Relaxed crystal structures

Sr3W2O9 (C2/c), relaxed in r2SCANh:
{"group": "C2/c", "cell": {"a": 9.646, "b": 5.574, "c": 13.749, "beta": 103.14}, "sites": [["Sr", "4e", 0, 0.2405, 0.25], ["Sr", "8f", 0.1035, 0.2518, 0.5629], ["W", "8f", 0.1987, 0.2594, 0.844], ["O", "4e", 0, 0.7445, 0.25], ["O", "8f", 0.1166, 0.2069, 0.0909], ["O", "8f", 0.1209, 0.4838, 0.9123], ["O", "8f", 0.1574, 0.006, 0.4058], ["O", "8f", 0.245, 0.4275, 0.2618]]}

W17O47 (P2/m), relaxed in r2SCANh:
{"group": "P2/m", "cell": {"a": 12.297, "b": 3.774, "c": 18.83, "beta": 102.55}, "sites": [["W", "1a", 0, 0, 0], ["W", "2m", 0.0014, 0, 0.1935], ["W", "2m", 0.0782, 0, 0.6236], ["W", "2m", 0.2181, 0, 0.4666], ["W", "2m", 0.2595, 0, 0.7838], ["W", "2m", 0.2813, 0, 0.9595], ["W", "2m", 0.3032, 0, 0.2898], ["W", "2m", 0.3926, 0, 0.6497], ["W", "2m", 0.4681, 0, 0.1442], ["O", "1b", 0, 0.5, 0], ["O", "2m", 0.0321, 0, 0.1043], ["O", "2m", 0.0718, 0, 0.4], ["O", "2m", 0.0931, 0, 0.7327], ["O", "2m", 0.1215, 0, 0.5387], ["O", "2m", 0.1439, 0, 0.2468], ["O", "2m", 0.1592, 0, 0.9981], ["O", "2m", 0.172, 0, 0.8594], ["O", "2m", 0.2441, 0, 0.6757], ["O", "2m", 0.2779, 0, 0.3844], ["O", "2m", 0.3388, 0, 0.5501], ["O", "2m", 0.3596, 0, 0.1948], ["O", "2m", 0.3726, 0, 0.8807], ["O", "2m", 0.3928, 0, 0.046], ["O", "2m", 0.4127, 0, 0.7625], ["O", "2m", 0.4571, 0, 0.3358], ["O", "2n", 0.0059, 0.5, 0.8047], ["O", "2n", 0.0825, 0.5, 0.6289], ["O", "2n", 0.2183, 0.5, 0.468], ["O", "2n", 0.2594, 0.5, 0.7829], ["O", "2n", 0.2865, 0.5, 0.9565], ["O", "2n", 0.3024, 0.5, 0.2857], ["O", "2n", 0.3895, 0.5, 0.6519], ["O", "2n", 0.476, 0.5, 0.1429]]}

W2O5 (Cmmm), relaxed in r2SCANh:
{"group": "Cmmm", "cell": {"a": 3.802, "b": 12.772, "c": 3.774}, "sites": [["W", "4i", 0, 0.1453, 0], ["O", "2a", 0, 0, 0], ["O", "4i", 0, 0.3127, 0], ["O", "4j", 0, 0.1472, 0.5]]}

SrO3 (Aea2), relaxed in r2SCANh:
{"group": "Aea2", "cell": {"a": 5.862, "b": 6.514, "c": 5.936}, "sites": [["Sr", "4a", 0, 0, 0], ["O", "4a", 0, 0, 0.4727], ["O", "8b", 0.1193, 0.142, 0.6157]]}
